Relaxed structures from a DFT study of the step O-H* + SiMe2(NMe2)2 → O-SiMe2(NMe2)* + HNMe2 on hydroxylated monoclinic HfO2(-111), with 2.3 terminal OH and 2.3 bridging OH per nm²

They can include metastable forms, forms that only their symmetry keeps from distorting, and reference structures, such as a clean host or a free molecule. Many lattices were held, and may come from another functional. Learned potentials proposed many of the starting structures, and made any amorphous part.

A slab (4 C, 23 H, 36 Hf, 1 N, 78 O and 1 Si atoms), relaxed in r2SCAN+rVV10 with the first 45 atoms held:
143
Lattice="11.8704 0 0 -4.9449 11.0328 0 0 0 24" pbc="T T F"
H 5.751 0.775 4.754
H 0.148 4.439 4.75
H 6.411 8.122 4.751
O 6.536 0.742 5.306
O 0.933 4.409 5.303
O 7.196 8.091 5.304
H 7.313 2.317 5.539
H 1.708 5.995 5.537
H -3.897 9.674 5.537
O 7.827 3.063 5.944
O 2.221 6.74 5.943
O -3.384 10.418 5.944
O 10.59 0.437 6.467
O 4.985 4.115 6.467
O -0.62 7.793 6.467
O 4.18 0.523 6.641
O -1.425 4.201 6.641
O 4.84 7.878 6.641
Hf 9.5 2.307 7.013
Hf 3.895 5.984 7.013
Hf -1.71 9.662 7.013
O 1.743 1.992 7.059
O 8.008 5.67 7.058
O 2.403 9.348 7.057
Hf 6.26 0.164 7.235
Hf 3.756 2.563 7.218
Hf 0.655 3.841 7.234
Hf -1.849 6.241 7.217
Hf 6.92 7.519 7.234
Hf 4.416 9.918 7.217
O 8.253 0.694 7.278
O 2.648 4.372 7.278
O -2.957 8.05 7.277
Hf 0.508 0.409 7.537
Hf 6.774 4.087 7.537
Hf 1.168 7.764 7.537
O 5.817 2.116 7.938
O 0.213 5.793 7.937
O 6.478 9.47 7.937
O -0.556 2.245 8.128
O 5.71 5.923 8.128
O 0.104 9.6 8.128
O 8.502 3.201 8.478
O 2.897 6.879 8.478
O -2.708 10.556 8.478
O 3.701 2.768 9.182
O -1.908 6.447 9.184
O 4.363 10.122 9.186
O 6.612 0.151 9.538
O 1.005 3.83 9.528
O 7.275 7.508 9.537
O 0.207 0.296 9.689
O 6.471 3.974 9.685
O 0.864 7.66 9.693
Hf 5.494 1.976 10.039
Hf -0.114 5.657 10.038
Hf 6.153 9.335 10.041
O 4.219 0.416 10.35
Hf -0.271 2.279 10.284
Hf 5.996 5.957 10.29
Hf 0.386 9.644 10.333
O 9.623 1.677 10.425
O -1.383 4.087 10.357
O 4.021 5.365 10.424
O 4.888 7.769 10.364
O -1.588 9.038 10.446
Hf 8.509 3.487 10.5
Hf 2.903 7.179 10.498
Hf -2.691 10.854 10.501
Hf 8.357 0.115 10.737
Hf 2.756 3.803 10.721
Hf -2.849 7.466 10.739
O 1.768 1.803 11.089
O 8.03 5.465 11.096
O 2.432 9.157 11.098
O 1.63 5.635 11.243
O 7.23 1.946 11.261
O -3.97 9.308 11.264
O 4.556 3.008 11.582
O -1.071 6.662 11.586
O 5.213 10.348 11.598
O -0.284 2.535 12.315
O 5.987 6.215 12.326
O 0.396 9.948 12.354
O 8.797 3.513 12.661
O 3.203 7.206 12.657
O -2.406 10.918 12.69
O 2.427 3.681 12.806
O -3.211 7.308 12.838
O 3.099 11.021 12.834
Hf 1.467 1.703 13.231
Hf 7.738 5.35 13.242
Hf 2.11 9.053 13.24
Hf 4.501 3.232 13.539
O -0.004 5.057 13.487
Hf 1.985 5.612 13.534
Hf -1.112 6.869 13.548
Hf -3.597 9.296 13.505
O 5.588 1.401 13.559
Hf 7.581 1.921 13.557
O 6.278 8.752 13.551
Hf 5.159 10.567 13.56
O 0.245 0.104 13.74
O 0.906 7.444 13.726
Hf -1.266 3.462 13.78
O 6.512 3.776 13.758
Hf 4.997 7.156 13.776
O -1.511 8.886 13.942
Hf -0.643 10.85 13.921
O 9.665 1.57 14.164
O 4.059 5.264 14.158
O 3.258 1.733 14.275
O -2.351 5.308 14.314
O 3.926 9.017 14.308
O 0.418 2.718 14.842
O 1.124 10.048 14.845
O 6.685 6.384 14.859
H 0.934 3.48 15.225
H 1.644 10.793 15.248
H 7.21 7.098 15.266
O 7.338 1.325 15.501
O 1.708 5.016 15.47
O -3.629 8.884 15.505
H -0.24 7.86 15.947
H 8.165 1.286 15.99
H 2.519 4.975 15.985
H 1.476 0.543 16.105
H -1.601 6.7 16.179
N -1.578 10.6 16.315
H 2.82 1.611 16.518
C -1.131 7.628 16.54
Si -2.406 9.001 16.569
C 2.391 0.625 16.695
H 5.065 0.651 16.997
H 0.286 9.928 17.091
C -0.412 10.753 17.222
H -0.783 7.388 17.55
H 2.13 0.539 17.757
C -3.166 8.978 18.276
H -0.738 10.795 18.27
H -4.034 9.635 18.355
H -3.511 7.958 18.477
H -2.46 9.238 19.07

A slab (4 C, 23 H, 36 Hf, 1 N, 78 O and 1 Si atoms), relaxed in rev-vdW-DF2 with the first 45 atoms held:
143
Lattice="11.8704 0 0 -4.9449 11.0328 0 0 0 24" pbc="T T F"
H 5.751 0.775 4.754
H 0.148 4.439 4.75
H 6.411 8.122 4.751
O 6.536 0.742 5.306
O 0.933 4.409 5.303
O 7.196 8.091 5.304
H 7.313 2.317 5.539
H 1.708 5.995 5.537
H -3.897 9.674 5.537
O 7.827 3.063 5.944
O 2.221 6.74 5.943
O -3.384 10.418 5.944
O 10.59 0.437 6.467
O 4.985 4.115 6.467
O -0.62 7.793 6.467
O 4.18 0.523 6.641
O -1.425 4.201 6.641
O 4.84 7.878 6.641
Hf 9.5 2.307 7.013
Hf 3.895 5.984 7.013
Hf -1.71 9.662 7.013
O 1.743 1.992 7.059
O 8.008 5.67 7.058
O 2.403 9.348 7.057
Hf 6.26 0.164 7.235
Hf 3.756 2.563 7.218
Hf 0.655 3.841 7.234
Hf -1.849 6.241 7.217
Hf 6.92 7.519 7.234
Hf 4.416 9.918 7.217
O 8.253 0.694 7.278
O 2.648 4.372 7.278
O -2.957 8.05 7.277
Hf 0.508 0.409 7.537
Hf 6.774 4.087 7.537
Hf 1.168 7.764 7.537
O 5.817 2.116 7.938
O 0.213 5.793 7.937
O 6.478 9.47 7.937
O -0.556 2.245 8.128
O 5.71 5.923 8.128
O 0.104 9.6 8.128
O 8.502 3.201 8.478
O 2.897 6.879 8.478
O -2.708 10.556 8.478
O 3.696 2.766 9.196
O -1.913 6.446 9.197
O 4.359 10.121 9.2
O 1.01 3.829 9.542
O 6.615 0.15 9.553
O 7.279 7.508 9.552
O 0.207 0.292 9.704
O 6.471 3.971 9.701
O 0.865 7.656 9.709
Hf 5.494 1.974 10.053
Hf -0.113 5.656 10.051
Hf 6.153 9.334 10.055
Hf -0.268 2.279 10.308
Hf 5.999 5.956 10.315
O 4.216 0.414 10.374
O 9.624 1.671 10.44
O -1.386 4.086 10.377
O 4.021 5.359 10.439
O 4.885 7.767 10.383
Hf 0.389 9.643 10.362
Hf 8.505 3.48 10.518
Hf 2.898 7.172 10.517
O -1.588 9.032 10.461
Hf -2.697 10.846 10.52
Hf 8.356 0.109 10.769
Hf 2.755 3.796 10.753
Hf -2.851 7.461 10.77
O 1.766 1.799 11.121
O 8.029 5.462 11.129
O 2.432 9.153 11.131
O 7.226 1.939 11.296
O 1.626 5.627 11.279
O -3.974 9.301 11.3
O 4.56 3.002 11.618
O -1.064 6.658 11.619
O 5.218 10.343 11.633
O -0.293 2.525 12.353
O 5.98 6.207 12.364
O 0.387 9.934 12.396
O 8.799 3.506 12.697
O 3.206 7.198 12.694
O -2.4 10.909 12.728
O 2.427 3.671 12.852
O -3.208 7.301 12.882
O 3.098 11.013 12.879
Hf 1.467 1.693 13.277
Hf 7.739 5.341 13.289
Hf 2.108 9.043 13.288
O -0.002 5.045 13.531
O 5.589 1.389 13.605
Hf 7.583 1.914 13.614
Hf 4.499 3.22 13.587
Hf 1.988 5.605 13.592
Hf -1.113 6.856 13.591
O 6.279 8.74 13.592
Hf -3.594 9.289 13.564
Hf 5.158 10.554 13.607
O 0.246 0.096 13.802
Hf -1.266 3.448 13.839
O 6.511 3.769 13.819
Hf 4.997 7.144 13.837
O 0.905 7.435 13.792
O -1.51 8.874 14.019
Hf -0.645 10.837 13.988
O 9.662 1.559 14.233
O 4.057 5.253 14.227
O 3.254 1.721 14.345
O -2.352 5.297 14.38
O 3.925 9.006 14.374
O 0.422 2.708 14.904
O 6.692 6.378 14.923
O 1.131 10.042 14.907
H 0.942 3.483 15.294
H 7.223 7.103 15.333
H 1.658 10.801 15.311
O 1.697 5.001 15.538
O 7.328 1.313 15.569
O -3.645 8.864 15.572
H 8.162 1.266 16.067
H 2.513 4.959 16.065
H -0.241 7.829 16.053
H 1.473 0.556 16.207
H -1.611 6.664 16.291
N -1.58 10.592 16.413
H 2.841 1.618 16.615
C -1.141 7.602 16.65
Si -2.422 8.982 16.66
C 2.399 0.63 16.797
H 5.067 0.642 17.117
H 0.302 9.903 17.162
C -0.406 10.726 17.321
H -0.796 7.377 17.674
H 2.14 0.55 17.869
C -3.211 8.963 18.365
H -4.076 9.64 18.438
H -0.728 10.738 18.38
H 8.294 7.94 18.56
H -2.502 9.212 19.173

A slab (4 C, 23 H, 36 Hf, 1 N, 78 O and 1 Si atoms), relaxed in PBEsol with the first 45 atoms held:
143
Lattice="11.8704 0 0 -4.9449 11.0328 0 0 0 24" pbc="T T F"
H 5.751 0.775 4.754
H 0.148 4.439 4.75
H 6.411 8.122 4.751
O 6.536 0.742 5.306
O 0.933 4.409 5.303
O 7.196 8.091 5.304
H 7.313 2.317 5.539
H 1.708 5.995 5.537
H -3.897 9.674 5.537
O 7.827 3.063 5.944
O 2.221 6.74 5.943
O -3.384 10.418 5.944
O 10.59 0.437 6.467
O 4.985 4.115 6.467
O -0.62 7.793 6.467
O 4.18 0.523 6.641
O -1.425 4.201 6.641
O 4.84 7.878 6.641
Hf 9.5 2.307 7.013
Hf 3.895 5.984 7.013
Hf -1.71 9.662 7.013
O 1.743 1.992 7.059
O 8.008 5.67 7.058
O 2.403 9.348 7.057
Hf 6.26 0.164 7.235
Hf 3.756 2.563 7.218
Hf 0.655 3.841 7.234
Hf -1.849 6.241 7.217
Hf 6.92 7.519 7.234
Hf 4.416 9.918 7.217
O 8.253 0.694 7.278
O 2.648 4.372 7.278
O -2.957 8.05 7.277
Hf 0.508 0.409 7.537
Hf 6.774 4.087 7.537
Hf 1.168 7.764 7.537
O 5.817 2.116 7.938
O 0.213 5.793 7.937
O 6.478 9.47 7.937
O -0.556 2.245 8.128
O 5.71 5.923 8.128
O 0.104 9.6 8.128
O 8.502 3.201 8.478
O 2.897 6.879 8.478
O -2.708 10.556 8.478
O 3.702 2.77 9.183
O -1.907 6.452 9.185
O 4.364 10.125 9.186
O 6.612 0.154 9.54
O 1.006 3.833 9.53
O 7.276 7.51 9.54
O 0.21 0.296 9.687
O 6.475 3.975 9.684
O 0.867 7.66 9.693
Hf 5.493 1.972 10.034
Hf -0.115 5.655 10.034
Hf 6.153 9.33 10.036
O 4.216 0.416 10.347
Hf -0.266 2.282 10.285
O -1.386 4.087 10.349
Hf 6 5.96 10.291
Hf 0.389 9.647 10.338
O 9.626 1.68 10.433
O 4.022 5.368 10.43
O 4.884 7.768 10.355
Hf 8.507 3.487 10.502
Hf 2.898 7.179 10.501
O -1.586 9.041 10.452
Hf -2.696 10.853 10.505
Hf 8.359 0.118 10.739
Hf 2.758 3.806 10.726
Hf -2.847 7.471 10.746
O 1.762 1.804 11.094
O 8.026 5.467 11.103
O 2.428 9.159 11.102
O 1.629 5.633 11.25
O 7.23 1.945 11.265
O -3.97 9.307 11.267
O 4.558 3.006 11.58
O -1.069 6.659 11.586
O 5.213 10.344 11.594
O -0.285 2.547 12.316
O 5.986 6.226 12.327
O 0.391 9.948 12.359
O 8.796 3.516 12.665
O 3.201 7.207 12.661
O -2.405 10.92 12.696
O 2.434 3.681 12.807
O -3.206 7.313 12.841
O 3.104 11.025 12.83
Hf 1.464 1.705 13.24
Hf 7.738 5.352 13.246
Hf 2.105 9.056 13.248
Hf 7.585 1.926 13.548
Hf 4.5 3.23 13.536
O -0.002 5.065 13.502
Hf 1.989 5.615 13.53
Hf -3.593 9.302 13.511
O 5.589 1.411 13.565
Hf -1.115 6.867 13.551
O 6.28 8.759 13.56
Hf 5.157 10.564 13.554
O 0.243 0.107 13.744
O 0.908 7.444 13.748
Hf -1.259 3.46 13.791
O 6.511 3.779 13.768
Hf 4.999 7.158 13.782
Hf -0.638 10.85 13.936
O -1.512 8.888 13.959
O 9.66 1.573 14.177
O 4.056 5.268 14.172
O 3.26 1.733 14.283
O -2.349 5.31 14.316
O 3.929 9.021 14.304
O 0.428 2.733 14.838
O 1.139 10.073 14.84
O 6.694 6.401 14.858
H 0.963 3.532 15.204
H 7.225 7.146 15.24
H 1.674 10.862 15.22
O 7.337 1.259 15.481
O 1.71 4.938 15.452
O -3.646 8.855 15.506
H 8.192 1.19 15.939
H 2.552 4.866 15.935
H -0.234 7.818 15.935
H 1.495 0.532 16.124
H -1.627 6.66 16.145
N -1.557 10.579 16.318
H 2.86 1.597 16.534
C -1.139 7.582 16.526
Si -2.399 8.973 16.564
C 2.426 0.601 16.712
H 5.087 0.609 17.044
H 0.313 9.871 17.057
C -0.396 10.693 17.227
H -0.798 7.32 17.543
H 2.17 0.51 17.786
C -3.147 8.97 18.283
H -0.725 10.691 18.287
H -4.013 9.646 18.368
H -3.504 7.947 18.499
H -2.419 9.231 19.071
